Relaxed point defects in HfSe2Cl2 (C2/m)

Each is one defect in a periodic cell, named by the atoms that it adds and removes. Nearby atoms may have rearranged, and its site needn't be the most stable one. Unless it was free, the lattice is the bulk crystal's, which may come from another functional.

One interstitial Se atom (Cl20Hf10Se21, charge +4), loosely relaxed in r2SCAN+rVV10:
51
Lattice="-9.1088 0 6.0546 -6.9094 -6.0635 -6.4721 6.9094 -6.0635 6.4721" pbc="T T T"
Se -7.138 -5.987 -4.521
Se -9.613 -6.078 -2.629
Se -3.113 -5.958 -2.083
Cl -4.506 -9.14 -1.48
Cl -4.354 -2.61 -1.538
Se -11.579 -6.116 -1.398
Se -5.069 -5.931 -0.804
Hf -9.656 -4.331 -0.512
Hf -9.67 -7.795 -0.435
Hf -0.001 -10.164 0.014
Hf -3.171 -4.226 0.015
Hf -3.17 -7.67 0.06
Hf 0.089 -1.895 0.176
Se -7.761 -6.057 0.336
Se -14.147 -6.03 0.551
Se -1.264 -5.95 0.931
Cl -8.55 -2.722 1.111
Cl -8.559 -9.376 1.21
Cl -5.27 -3.327 1.431
Cl -2.045 -9.379 1.477
Cl 1.227 -8.65 1.519
Cl -5.304 -8.594 1.469
Cl -2.022 -2.532 1.474
Se -9.693 -6.046 1.639
Cl 1.315 -3.488 1.585
Se -3.227 -5.952 2.181
Se 3.449 -5.266 3.639
Se -6.085 -6.043 3.922
Se 0.681 -5.937 4.416
Cl -7.127 -9.48 4.533
Cl -3.876 -8.674 4.515
Cl -7.097 -2.556 4.542
Cl -0.639 -9.451 4.605
Cl -10.262 -8.536 4.593
Cl -3.828 -3.545 4.591
Cl -10.232 -3.362 4.631
Cl -0.73 -2.65 4.651
Se -1.35 -6.045 5.524
Se -7.724 -6.021 5.586
Se 4.784 -5.791 5.591
Hf -5.871 -4.157 5.9
Hf -5.87 -7.903 5.991
Hf 0.434 -8.014 6.26
Hf 0.404 -3.98 6.372
Se -4.042 -6.105 6.774
Se 2.199 -5.988 7.204
Cl -4.826 -9.775 7.318
Cl -4.775 -2.573 7.465
Se 0.201 -6.03 8.276
Se -4.978 -7.208 8.629
Se -2.24 -6.084 10.689

One interstitial Se atom (Cl20Hf10Se21, charge -2), loosely relaxed in r2SCAN+rVV10:
51
Lattice="-9.1088 0 6.0546 -6.9094 -6.0635 -6.4721 6.9094 -6.0635 6.4721" pbc="T T T"
Se -7.398 -6.095 -4.395
Se -5.061 -6.095 -3.29
Se -9.481 -6.094 -2.381
Se -2.721 -6.091 -2.185
Cl -4.348 -9.539 -1.582
Cl -4.347 -2.643 -1.581
Se -11.563 -6.094 -1.106
Se -5.254 -6.092 -0.684
Hf -9.607 -7.777 -0.25
Hf -3.221 -7.799 -0.152
Hf -9.608 -4.41 -0.25
Hf -3.221 -4.386 -0.153
Hf 0.017 -10.449 0.048
Hf 0.017 -1.738 0.049
Se -13.968 -6.095 0.168
Se -7.65 -6.093 0.601
Se -1.28 -6.093 0.76
Cl -8.485 -9.535 1.243
Cl -8.486 -2.651 1.242
Cl -2.083 -9.439 1.402
Cl -5.273 -8.76 1.358
Cl -5.273 -3.425 1.358
Cl -2.082 -2.747 1.4
Cl 1.141 -8.711 1.483
Cl 1.141 -3.474 1.485
Se -9.735 -6.094 1.88
Se -3.247 -6.093 2.02
Se -5.822 -6.094 3.995
Se 0.546 -6.091 4.199
Cl -10.227 -8.809 4.548
Cl -10.23 -3.374 4.547
Cl -7.034 -9.488 4.604
Cl -7.034 -2.701 4.602
Cl -3.821 -8.714 4.73
Cl -3.82 -3.473 4.731
Cl -0.619 -9.512 4.812
Cl -0.62 -2.675 4.811
Se -7.796 -6.094 5.262
Se -1.404 -6.093 5.482
Se 4.989 -6.092 5.601
Hf -5.893 -7.857 6.112
Hf -5.894 -4.331 6.112
Hf 0.493 -7.855 6.327
Hf 0.493 -4.33 6.327
Se -4.001 -6.094 6.97
Se 2.399 -6.093 7.169
Cl -4.783 -9.514 7.629
Cl -4.784 -2.675 7.628
Se -5.96 -6.094 8.238
Se 0.431 -6.093 8.446
Se -2.148 -6.093 10.404

One interstitial Se atom (Cl20Hf10Se21, charge -4), loosely relaxed in r2SCAN+rVV10:
51
Lattice="-9.1088 0 6.0546 -6.9094 -6.0635 -6.4721 6.9094 -6.0635 6.4721" pbc="T T T"
Se -7.384 -6.095 -4.417
Se -5.056 -6.109 -3.284
Se -9.488 -6.095 -2.385
Se -2.727 -6.09 -2.151
Cl -4.329 -9.477 -1.628
Cl -4.33 -2.706 -1.629
Se -11.579 -6.094 -1.121
Se -5.275 -6.093 -0.689
Hf -9.609 -7.777 -0.255
Hf -9.609 -4.411 -0.256
Hf -3.243 -7.795 -0.121
Hf -3.245 -4.385 -0.12
Se -13.944 -6.094 0.177
Se -7.639 -6.094 0.61
Se -1.293 -6.092 0.803
Cl -8.488 -9.51 1.21
Cl -8.489 -2.675 1.207
Cl -5.293 -8.804 1.295
Cl -5.294 -3.382 1.295
Cl -2.096 -9.46 1.391
Cl -2.097 -2.726 1.394
Cl 1.126 -8.769 1.532
Cl 1.128 -3.412 1.535
Se -9.731 -6.093 1.873
Se -3.336 -6.093 2.048
Se -5.797 -6.093 4.078
Se 0.704 -6.093 4.091
Cl -10.212 -8.786 4.565
Cl -10.215 -3.395 4.566
Cl -7.016 -9.444 4.666
Cl -7.016 -2.742 4.666
Cl -0.628 -9.554 4.776
Cl -3.822 -8.738 4.754
Cl -3.822 -3.45 4.756
Cl -0.627 -2.634 4.776
Se -7.81 -6.092 5.383
Se -1.536 -6.092 5.497
Se 5 -6.092 5.574
Hf -9.067 -10.451 6.078
Hf -9.066 -1.733 6.078
Hf -5.849 -7.776 6.244
Hf 0.448 -7.775 6.192
Hf -5.85 -4.41 6.245
Hf 0.449 -4.41 6.193
Se -3.866 -6.093 6.941
Se 2.41 -6.093 7.049
Cl -4.774 -9.556 7.658
Cl -4.775 -2.631 7.659
Se -6.108 -6.093 8.345
Se 0.394 -6.094 8.359
Se -2.061 -6.092 10.382

One interstitial Se atom (Cl20Hf10Se21, charge +1, atomic moments summing to 0.7 μB), relaxed in r2SCAN+rVV10:
51
Lattice="-9.1088 0 6.0546 -6.9094 -6.0635 -6.4721 6.9094 -6.0635 6.4721" pbc="T T T"
Se -6.889 -5.979 -4.319
Se -9.537 -6.098 -2.555
Se -3.102 -5.994 -2.076
Cl -4.351 -2.587 -1.567
Cl -4.442 -9.223 -1.467
Se -11.503 -6.11 -1.308
Se -5.081 -5.946 -0.839
Hf -9.574 -4.356 -0.455
Hf -9.618 -7.789 -0.357
Hf -0.015 -10.296 0.034
Hf -3.203 -4.218 0.013
Hf -0.041 -1.661 0.016
Hf -3.211 -7.714 0.072
Se -7.67 -6.062 0.41
Se -14.118 -6.012 0.359
Se -1.325 -5.953 0.972
Cl -8.533 -2.642 1.093
Cl -8.535 -9.453 1.193
Cl -5.335 -8.632 1.416
Cl -5.318 -3.328 1.355
Cl -2.073 -9.434 1.495
Cl 1.239 -8.723 1.538
Cl -2.112 -2.496 1.457
Cl 1.087 -3.249 1.561
Se -9.588 -6.035 1.736
Se -3.328 -5.951 2.168
Se 2.998 -5.156 2.844
Se -6.113 -5.982 4.055
Se 0.666 -5.888 4.165
Cl -7.13 -9.462 4.55
Cl -3.869 -8.747 4.531
Cl -10.261 -3.399 4.626
Cl -0.606 -9.456 4.662
Cl -10.272 -8.567 4.668
Cl -7.101 -2.63 4.673
Cl -0.706 -2.633 4.699
Cl -3.882 -3.528 4.772
Se -1.388 -6.04 5.381
Se -7.746 -6.08 5.718
Se 4.972 -5.963 5.728
Hf -5.847 -7.938 6.029
Hf 0.458 -7.818 6.223
Hf -5.93 -4.211 6.25
Hf 0.435 -4.172 6.297
Se -3.96 -6.158 6.75
Se 2.295 -5.988 7.127
Cl -4.759 -9.794 7.373
Cl -4.767 -2.442 7.59
Se 0.32 -6.045 8.343
Se -5.049 -7.169 8.583
Se -2.237 -5.972 10.419

One interstitial Se atom (Cl20Hf10Se21, charge +3, atomic moments summing to 0.7 μB), relaxed in r2SCAN+rVV10:
51
Lattice="-9.1088 0 6.0546 -6.9094 -6.0635 -6.4721 6.9094 -6.0635 6.4721" pbc="T T T"
Se -7.139 -5.989 -4.536
Se -9.553 -6.075 -2.57
Se -3.144 -5.967 -2.115
Cl -4.503 -9.185 -1.484
Cl -4.353 -2.565 -1.538
Se -11.524 -6.112 -1.342
Se -5.109 -5.94 -0.851
Hf -9.606 -4.335 -0.458
Hf -9.622 -7.79 -0.39
Hf -0.003 -10.155 0.009
Hf -3.219 -7.676 0.041
Hf -3.225 -4.226 -0.015
Hf 0.066 -1.886 0.139
Se -7.727 -6.058 0.42
Se -14.155 -6.033 0.516
Se -1.308 -5.948 0.89
Cl -8.568 -2.661 1.128
Cl -8.568 -9.433 1.212
Cl -5.33 -8.602 1.418
Cl -5.306 -3.344 1.377
Cl -2.04 -9.36 1.473
Cl 1.236 -8.657 1.523
Cl -2.028 -2.546 1.455
Cl 1.302 -3.468 1.558
Se -9.671 -6.051 1.707
Se -3.272 -5.947 2.142
Se 3.428 -5.284 3.642
Se -6.051 -6.048 3.937
Se 0.632 -5.937 4.292
Cl -7.125 -9.465 4.541
Cl -3.87 -8.706 4.536
Cl -7.099 -2.562 4.532
Cl -10.272 -8.54 4.584
Cl -3.828 -3.506 4.592
Cl -10.246 -3.366 4.606
Cl -0.612 -9.463 4.678
Cl -0.7 -2.625 4.707
Se -1.424 -6.039 5.414
Se -7.699 -6.022 5.594
Se 4.788 -5.793 5.59
Hf -5.855 -4.145 5.902
Hf -5.842 -7.908 6.007
Hf 0.423 -7.857 6.27
Hf 0.395 -4.137 6.359
Se -4.025 -6.1 6.777
Cl -4.819 -9.788 7.334
Se 2.25 -5.997 7.253
Cl -4.771 -2.579 7.485
Se 0.239 -6.03 8.369
Se -4.965 -7.211 8.631
Se -2.238 -6.062 10.661

One interstitial Se atom (Cl20Hf10Se21, charge -1, atomic moments summing to 0.7 μB), relaxed in r2SCAN+rVV10:
51
Lattice="-9.1088 0 6.0546 -6.9094 -6.0635 -6.4721 6.9094 -6.0635 6.4721" pbc="T T T"
Se -7.373 -6.095 -4.416
Se -5.06 -6.093 -3.287
Se -9.497 -6.093 -2.381
Se -2.745 -6.091 -2.157
Cl -4.343 -9.521 -1.579
Cl -4.343 -2.662 -1.579
Se -11.54 -6.093 -1.063
Se -5.205 -6.092 -0.685
Hf -9.609 -7.816 -0.253
Hf -9.609 -4.37 -0.252
Hf -3.202 -7.824 -0.114
Hf -3.203 -4.36 -0.115
Hf 0 -10.425 0.016
Hf 0.001 -1.763 0.015
Se -14.015 -6.094 0.172
Se -7.678 -6.093 0.556
Se -1.276 -6.093 0.792
Cl -8.475 -9.529 1.246
Cl -8.477 -2.655 1.245
Cl -2.077 -9.468 1.411
Cl -5.266 -8.752 1.357
Cl -5.266 -3.433 1.357
Cl -2.076 -2.719 1.411
Cl 1.138 -8.728 1.483
Cl 1.14 -3.457 1.484
Se -9.722 -6.093 1.876
Se -3.237 -6.093 2.042
Se -5.856 -6.094 3.993
Se 0.552 -6.092 4.195
Cl -10.233 -8.781 4.544
Cl -10.235 -3.403 4.543
Cl -7.042 -9.497 4.605
Cl -7.043 -2.692 4.603
Cl -3.832 -8.719 4.721
Cl -3.832 -3.467 4.722
Cl -0.627 -9.511 4.807
Cl -0.627 -2.675 4.806
Se -7.806 -6.094 5.275
Se -1.394 -6.093 5.485
Se 4.985 -6.093 5.576
Hf -5.903 -7.856 6.118
Hf -5.904 -4.331 6.117
Hf 0.502 -7.855 6.319
Hf 0.503 -4.33 6.319
Se -4.009 -6.094 6.958
Se 2.408 -6.093 7.155
Cl -4.775 -9.512 7.631
Cl -4.775 -2.675 7.63
Se -5.961 -6.093 8.241
Se 0.462 -6.093 8.444
Se -2.158 -6.093 10.387

One interstitial Cl atom (Cl21Hf10Se20, charge +1), loosely relaxed in r2SCAN+rVV10:
51
Lattice="-9.1088 0 6.0546 -6.9094 -6.0635 -6.4721 6.9094 -6.0635 6.4721" pbc="T T T"
Se -6.927 -5.986 -4.34
Se -9.561 -6.085 -2.466
Se -3.137 -6.004 -2.147
Cl -4.356 -2.575 -1.584
Cl -4.426 -9.312 -1.49
Se -11.485 -6.054 -1.148
Se -5.113 -5.968 -0.902
Hf -9.533 -4.317 -0.366
Hf -9.58 -7.771 -0.288
Hf -0.051 -10.312 0.004
Hf -3.24 -7.724 0.012
Hf -3.225 -4.246 -0.032
Hf -0.048 -1.68 0.014
Se -14.134 -6.007 0.363
Se -7.655 -6.044 0.493
Se -1.349 -5.98 0.887
Cl -8.533 -9.481 1.225
Cl -8.519 -2.6 1.166
Cl -5.307 -3.348 1.327
Cl -5.336 -8.63 1.377
Cl -2.091 -2.542 1.44
Cl -2.08 -9.437 1.459
Cl 1.209 -8.715 1.486
Cl 1.135 -3.285 1.546
Se -9.574 -6.012 1.824
Se -3.344 -5.972 2.108
Se -6.11 -5.96 4.028
Se 0.548 -5.96 4.151
Cl -7.139 -9.475 4.514
Cl -3.893 -8.777 4.557
Cl -10.276 -8.591 4.617
Cl -10.249 -3.407 4.597
Cl -7.073 -2.614 4.647
Cl -0.621 -9.453 4.729
Cl -3.883 -3.468 4.768
Cl -0.687 -2.616 4.761
Se -1.415 -6.042 5.399
Se -7.733 -6.031 5.708
Se 4.956 -6 5.698
Hf -5.904 -7.937 5.971
Hf -5.911 -4.152 6.199
Hf 0.47 -7.75 6.263
Hf 0.449 -4.248 6.312
Se -3.998 -6.182 6.682
Se 2.35 -5.993 7.135
Cl -4.729 -9.628 7.512
Cl -4.749 -2.485 7.629
Se 0.39 -6.037 8.409
Se -5.091 -7.147 8.524
Cl -5.973 -5.126 8.865
Se -2.231 -6.009 10.407

One interstitial Cl atom (Cl21Hf10Se20, charge +3), loosely relaxed in r2SCAN+rVV10:
51
Lattice="-9.1088 0 6.0546 -6.9094 -6.0635 -6.4721 6.9094 -6.0635 6.4721" pbc="T T T"
Se -6.892 -6.033 -4.695
Se -4.789 -5.029 -4.166
Se -3.74 -6.653 -2.983
Se -9.301 -6.054 -2.186
Cl -4.349 -2.647 -1.484
Cl -4.317 -9.54 -1.385
Se -11.269 -6.011 -1.001
Se -4.797 -6.147 -0.886
Hf -9.504 -7.953 -0.162
Hf -9.483 -4.146 -0.217
Hf -3.243 -4.194 0.135
Hf -3.248 -8 0.264
Se -1.42 -6.097 0.665
Se -7.647 -6.047 0.721
Cl 1.017 -8.579 1.261
Cl 0.911 -3.719 1.346
Cl -8.474 -2.48 1.254
Cl -8.361 -9.527 1.398
Cl -5.29 -3.479 1.425
Cl -1.999 -2.553 1.489
Cl -2.012 -9.617 1.569
Cl -5.269 -8.71 1.557
Se -9.629 -6.043 1.898
Se -3.163 -6.047 2.201
Se -5.864 -6.045 3.853
Cl -7.515 -3.201 4.099
Se 0.645 -6.038 4.281
Cl -10.51 -3.613 4.529
Cl -3.807 -8.748 4.628
Cl -10.428 -8.615 4.565
Cl -3.962 -3.18 4.616
Cl -6.993 -9.794 4.683
Cl -0.56 -9.457 4.854
Cl -0.582 -2.678 4.916
Se -7.81 -6.22 5.029
Se 4.989 -6.164 5.51
Se -1.321 -6.038 5.544
Hf -9.092 -1.954 5.847
Hf -9.224 -10.327 5.856
Hf -5.904 -7.897 5.949
Hf -6.05 -4.013 5.976
Cl -6.687 -1.434 6.23
Hf 0.558 -7.788 6.373
Hf 0.56 -4.344 6.45
Se -4.135 -5.965 6.598
Se 2.483 -6.086 7.284
Cl -4.651 -9.278 7.632
Cl -4.525 -2.916 7.734
Se -6.011 -6.023 7.936
Se 0.539 -6.124 8.559
Se -2.1 -6.101 10.392

One interstitial Cl atom (Cl21Hf10Se20, charge -1), loosely relaxed in r2SCAN+rVV10:
51
Lattice="-9.1088 0 6.0546 -6.9094 -6.0635 -6.4721 6.9094 -6.0635 6.4721" pbc="T T T"
Se -6.959 -6.079 -4.399
Se -9.528 -6.081 -2.435
Se -3.132 -6.08 -2.15
Cl -4.383 -9.524 -1.576
Cl -4.385 -2.642 -1.579
Se -11.561 -6.088 -1.308
Se -5.219 -6.08 -0.986
Hf -9.646 -7.793 -0.293
Hf -9.654 -4.372 -0.295
Hf -3.265 -7.781 -0.066
Hf -3.265 -4.381 -0.066
Hf -0.07 -10.382 -0.048
Hf -0.068 -1.778 -0.045
Se -14.156 -6.077 0.315
Se -7.629 -6.08 0.357
Se -1.324 -6.08 0.82
Cl -8.554 -9.496 1.196
Cl -8.561 -2.666 1.191
Cl -5.351 -8.727 1.321
Cl -5.353 -3.437 1.321
Cl -2.122 -9.539 1.385
Cl -2.121 -2.623 1.385
Cl 1.107 -8.773 1.479
Cl 1.112 -3.382 1.486
Cl -10.324 -6.082 1.576
Se -3.405 -6.081 2.041
Se -7.819 -6.094 3.022
Se -5.603 -6.081 3.894
Se 0.532 -6.082 4.153
Cl -10.297 -8.695 4.539
Cl -10.296 -3.463 4.54
Cl -7.121 -9.497 4.555
Cl -3.871 -8.78 4.643
Cl -7.115 -2.66 4.562
Cl -0.694 -9.48 4.744
Cl -3.862 -3.387 4.65
Cl -0.69 -2.681 4.75
Se -1.439 -6.081 5.406
Se -8.014 -6.077 5.596
Se 4.935 -6.081 5.623
Hf -5.998 -7.823 6.03
Hf -5.994 -4.339 6.034
Hf 0.453 -7.848 6.269
Hf 0.456 -4.32 6.272
Se -4.058 -6.086 6.821
Se 2.334 -6.085 7.147
Cl -4.831 -9.469 7.545
Cl -4.824 -2.698 7.551
Se -5.939 -6.084 8.196
Se 0.354 -6.085 8.387
Se -2.261 -6.081 10.339

One interstitial Cl atom (Cl21Hf10Se20, charge -3), loosely relaxed in r2SCAN+rVV10:
51
Lattice="-9.1088 0 6.0546 -6.9094 -6.0635 -6.4721 6.9094 -6.0635 6.4721" pbc="T T T"
Se -6.838 -6.064 -4.493
Se -9.456 -5.916 -2.154
Se -3.271 -6.053 -2.098
Se -11.667 -6.623 -2.038
Cl -4.398 -9.413 -1.55
Cl -4.368 -2.688 -1.505
Se -5.186 -6.048 -0.731
Hf -9.711 -7.87 -0.362
Hf -3.229 -7.789 0.033
Hf -9.579 -4.207 -0.032
Se -14.059 -6.07 0.142
Hf -3.22 -4.346 0.068
Se -1.271 -6.072 0.696
Cl -10.908 -6.066 0.935
Se -7.801 -6.098 0.871
Cl -8.583 -9.452 1.23
Cl 1.135 -8.768 1.32
Cl 1.106 -3.418 1.299
Cl -2.05 -9.533 1.412
Cl -5.291 -8.721 1.407
Cl -8.444 -2.619 1.39
Cl -2.054 -2.586 1.44
Cl -5.252 -3.391 1.454
Se -3.241 -6.108 2.213
Se -8.935 -5.977 3.048
Se -5.48 -6.162 3.887
Se 0.602 -6.072 4.207
Cl -7.078 -9.476 4.462
Cl -10.359 -8.715 4.522
Cl -7.049 -2.715 4.462
Cl -3.65 -3.628 4.65
Cl -10.363 -3.417 4.56
Cl -3.812 -8.867 4.731
Cl -0.626 -2.561 4.87
Cl -0.617 -9.527 4.992
Se -7.931 -6.086 5.248
Se -1.436 -6.096 5.575
Se 4.867 -6.072 5.621
Hf -9.159 -10.452 5.86
Hf -5.874 -4.448 5.892
Hf -9.153 -1.697 5.895
Hf -5.91 -7.802 5.951
Hf 0.579 -7.706 6.409
Hf 0.501 -4.362 6.356
Se -3.977 -6.113 6.958
Se 2.497 -6.012 7.075
Cl -4.839 -2.783 7.468
Cl -4.756 -9.324 7.684
Se -6.203 -6.081 8.018
Se 0.214 -6.006 8.443
Se -2.116 -6.087 10.214

One interstitial Cl atom (Cl21Hf10Se20, charge +2, atomic moments summing to 0.7 μB), loosely relaxed in r2SCAN+rVV10:
51
Lattice="-9.1088 0 6.0546 -6.9094 -6.0635 -6.4721 6.9094 -6.0635 6.4721" pbc="T T T"
Se -6.863 -6.085 -4.587
Se -4.806 -5.017 -4.113
Se -3.499 -6.136 -2.491
Se -9.435 -6.054 -2.27
Cl -4.407 -2.614 -1.58
Cl -4.398 -9.503 -1.547
Se -11.375 -6.022 -1.013
Se -5.031 -6.15 -0.719
Hf -9.56 -7.908 -0.169
Hf -9.536 -4.208 -0.24
Hf -3.29 -4.232 -0.065
Hf -3.255 -8.056 0.103
Se -1.446 -6.137 0.342
Se -7.698 -6.04 0.666
Cl -8.472 -2.53 1.237
Cl 1.025 -8.538 1.296
Cl 0.836 -3.873 1.333
Cl -8.333 -9.49 1.369
Cl -5.256 -3.43 1.37
Cl -2.046 -2.643 1.408
Cl -2.013 -9.588 1.515
Cl -5.226 -8.756 1.487
Se -9.648 -6.033 1.906
Se -3.009 -6.092 2.068
Se -5.745 -6 3.904
Se 0.539 -6.049 4.218
Cl -7.455 -3.175 4.167
Cl -10.488 -3.468 4.44
Cl -10.39 -8.773 4.5
Cl -6.958 -9.752 4.747
Cl -3.798 -8.706 4.652
Cl -3.958 -3.229 4.663
Cl -0.597 -9.484 4.825
Cl -0.641 -2.659 4.876
Se -7.744 -6.232 5.031
Se -1.392 -6.04 5.534
Se 5.071 -6.166 5.609
Hf -9.152 -10.331 5.922
Hf -9.056 -2.007 5.91
Hf -5.849 -7.798 6.009
Hf -6.014 -4.127 6.043
Hf 0.507 -7.794 6.33
Hf 0.512 -4.34 6.378
Cl -6.693 -1.541 6.446
Se -4.048 -5.975 6.783
Se 2.451 -6.078 7.163
Cl -4.659 -9.321 7.634
Cl -4.482 -2.908 7.79
Se -5.969 -6.035 8.086
Se 0.541 -6.105 8.497
Se -2.02 -6.115 10.478

Hf in place of one Se atom (Cl20Hf11Se19, charge +2), loosely relaxed in r2SCAN+rVV10:
50
Lattice="-9.1088 0 6.0546 -6.9094 -6.0635 -6.4721 6.9094 -6.0635 6.4721" pbc="T T T"
Se -6.176 -6.064 -4.732
Se -9.859 -6.063 -2.464
Hf -7.359 -6.063 -2.338
Se -3.122 -6.063 -2.235
Cl -4.271 -9.481 -1.682
Cl -4.271 -2.644 -1.683
Se -5.128 -6.063 -0.888
Hf -9.722 -7.812 -0.225
Hf -9.722 -4.314 -0.224
Hf -3.141 -7.825 -0.142
Hf -3.142 -4.301 -0.142
Se -11.727 -6.063 0.123
Se -7.717 -6.063 0.287
Se -1.253 -6.063 0.739
Cl -8.353 -9.483 1.043
Cl -8.353 -2.644 1.044
Cl -5.202 -8.725 1.235
Cl -5.202 -3.402 1.236
Cl -2.006 -9.525 1.362
Cl -2.005 -2.602 1.361
Cl 1.178 -8.64 1.457
Cl 1.178 -3.488 1.457
Se -10.188 -6.063 1.89
Se -3.257 -6.063 1.939
Se -5.803 -6.064 3.94
Se 0.69 -6.063 4.045
Cl -0.604 -9.6 4.491
Cl -10.174 -8.661 4.483
Cl -10.174 -3.466 4.483
Cl -0.603 -2.526 4.489
Cl -3.846 -8.763 4.668
Cl -3.846 -3.364 4.668
Cl -6.923 -9.681 4.758
Cl -6.923 -2.446 4.757
Se -7.762 -6.064 5.223
Se -1.287 -6.063 5.303
Se 5.119 -6.063 5.635
Hf -9.081 -10.261 5.996
Hf -9.081 -1.866 5.995
Hf -5.844 -7.788 6.097
Hf -5.844 -4.338 6.097
Hf 0.634 -7.796 6.175
Hf 0.634 -4.331 6.175
Se -3.913 -6.064 6.864
Se 2.49 -6.063 7.036
Cl -4.645 -9.217 7.759
Cl -4.644 -2.91 7.758
Se -5.83 -6.063 8.203
Se 0.523 -6.063 8.295
Se -1.961 -6.063 10.528

Hf in place of one Se atom (Cl20Hf11Se19, charge +4), loosely relaxed in r2SCAN+rVV10:
50
Lattice="-9.1088 0 6.0546 -6.9094 -6.0635 -6.4721 6.9094 -6.0635 6.4721" pbc="T T T"
Se -5.746 -6.068 -5.016
Se -9.645 -6.069 -2.302
Se -3.25 -6.069 -2.162
Cl -4.385 -9.473 -1.552
Cl -4.384 -2.664 -1.552
Se -11.773 -6.066 -1.342
Se -5.133 -6.068 -0.708
Hf -9.547 -7.893 -0.261
Hf -9.549 -4.244 -0.262
Hf -3.273 -7.918 0.052
Hf -3.273 -4.219 0.052
Se -7.678 -6.068 0.521
Se -1.405 -6.069 0.716
Hf -12.324 -6.067 1.172
Cl -8.516 -9.48 1.276
Cl -8.516 -2.657 1.275
Cl -5.274 -8.753 1.419
Cl -5.274 -3.384 1.42
Cl -1.999 -9.582 1.456
Cl 1.076 -8.641 1.452
Cl 1.077 -3.494 1.453
Cl -1.999 -2.555 1.456
Se -9.638 -6.069 1.924
Se -3.236 -6.069 2.147
Se -5.882 -6.068 3.994
Se 0.495 -6.068 4.186
Cl -10.349 -8.664 4.502
Cl -10.346 -3.476 4.502
Cl -7.08 -9.528 4.632
Cl -7.079 -2.606 4.631
Cl -0.676 -9.519 4.791
Cl -3.914 -8.714 4.811
Cl -3.914 -3.42 4.811
Cl -0.676 -2.617 4.791
Se -7.885 -6.068 5.209
Se -1.437 -6.068 5.494
Se 5.069 -6.069 5.76
Hf -9.144 -10.229 5.921
Hf -9.144 -1.907 5.921
Hf -6.018 -7.762 6.122
Hf -6.018 -4.373 6.121
Hf 0.481 -7.81 6.308
Hf 0.481 -4.327 6.307
Se -4.089 -6.067 7.01
Se 2.375 -6.069 7.137
Cl -4.882 -9.644 7.745
Cl -4.882 -2.491 7.743
Se -6.074 -6.068 8.26
Se 0.423 -6.068 8.419
Se -2.133 -6.068 10.446

Hf in place of one Se atom (Cl20Hf11Se19, charge +6), loosely relaxed in r2SCAN+rVV10:
50
Lattice="-9.1088 0 6.0546 -6.9094 -6.0635 -6.4721 6.9094 -6.0635 6.4721" pbc="T T T"
Se -5.748 -6.069 -5.031
Se -9.728 -6.069 -2.335
Se -3.22 -6.069 -2.108
Cl -4.404 -9.374 -1.538
Cl -4.403 -2.763 -1.538
Se -11.854 -6.067 -1.364
Se -5.092 -6.069 -0.662
Hf -9.638 -7.866 -0.299
Hf -9.638 -4.27 -0.301
Hf -3.18 -7.882 0.102
Hf -3.18 -4.255 0.101
Se -7.713 -6.068 0.452
Se -1.307 -6.069 0.796
Hf -12.356 -6.067 1.213
Cl -8.482 -9.38 1.271
Cl -8.482 -2.757 1.271
Cl -2.006 -9.633 1.449
Cl 1.068 -8.651 1.446
Cl 1.069 -3.484 1.447
Cl -2.006 -2.506 1.449
Cl -5.21 -8.754 1.527
Cl -5.209 -3.383 1.527
Se -9.626 -6.068 1.875
Se -3.158 -6.069 2.21
Se -5.894 -6.067 3.98
Se 0.596 -6.069 4.418
Cl -10.346 -8.644 4.509
Cl -10.345 -3.495 4.509
Cl -7.08 -9.526 4.607
Cl -7.079 -2.608 4.607
Cl -0.732 -9.514 4.696
Cl -0.733 -2.621 4.696
Cl -3.906 -8.673 4.811
Cl -3.906 -3.462 4.811
Se -7.9 -6.067 5.182
Se -1.295 -6.068 5.666
Se 5.076 -6.069 5.719
Hf -9.134 -10.228 5.897
Hf -9.135 -1.91 5.897
Hf -6.042 -7.759 6.107
Hf -6.041 -4.375 6.107
Hf 0.491 -8.145 6.322
Hf 0.491 -3.992 6.321
Se -4.116 -6.067 7.021
Se 2.24 -6.068 7.008
Cl -4.879 -9.652 7.737
Cl -4.879 -2.483 7.735
Se 0.326 -6.068 8.22
Se -6.1 -6.068 8.252
Se -2.138 -6.068 10.414

Hf in place of one Se atom (Cl20Hf11Se19, charge -2), loosely relaxed in r2SCAN+rVV10:
50
Lattice="-9.1088 0 6.0546 -6.9094 -6.0635 -6.4721 6.9094 -6.0635 6.4721" pbc="T T T"
Se -6.446 -6.08 -4.718
Se -9.19 -5.977 -2.31
Se -3.216 -6.033 -2.092
Cl -4.358 -9.362 -1.509
Cl -4.317 -2.635 -1.426
Se -5.181 -6.057 -0.759
Se -11.771 -5.96 -0.791
Hf -9.594 -7.656 -0.382
Hf -9.61 -4.324 -0.258
Hf -0.976 -1.483 0.015
Hf -3.201 -7.73 0.091
Hf -3.274 -4.419 0.116
Se -7.693 -6.019 0.735
Se -1.214 -6.03 0.71
Cl -8.54 -9.417 1.185
Cl 1.138 -3.272 1.18
Cl -8.51 -2.585 1.24
Cl -1.996 -9.516 1.441
Cl 1.162 -8.81 1.422
Cl -5.279 -8.707 1.427
Cl -5.354 -3.418 1.414
Cl -2.264 -2.625 1.73
Se -9.762 -6.063 1.87
Se -3.4 -6.084 2.231
Se -5.644 -6.167 3.854
Se 0.662 -6.03 4.212
Cl -6.71 -2.808 4.362
Cl -7.112 -9.47 4.537
Cl -10.302 -8.625 4.481
Cl -10.323 -3.389 4.625
Cl -3.839 -8.742 4.695
Cl -3.666 -3.48 4.764
Cl -0.546 -2.591 4.804
Cl -0.585 -9.413 4.858
Se -7.915 -6.116 5.312
Se -1.369 -6.023 5.433
Se 4.621 -5.776 5.52
Hf -9.169 -10.276 5.875
Hf -5.878 -4.565 5.916
Hf -5.913 -7.8 6.022
Hf 0.511 -4.275 6.336
Hf -6.846 -1.195 6.291
Hf 0.524 -7.74 6.369
Se -3.97 -6.085 6.971
Se 2.435 -5.981 7.241
Cl -4.963 -2.608 7.511
Cl -4.761 -9.399 7.648
Se -6.034 -6.091 8.159
Se 0.364 -6 8.438
Se -1.448 -6.287 10.914
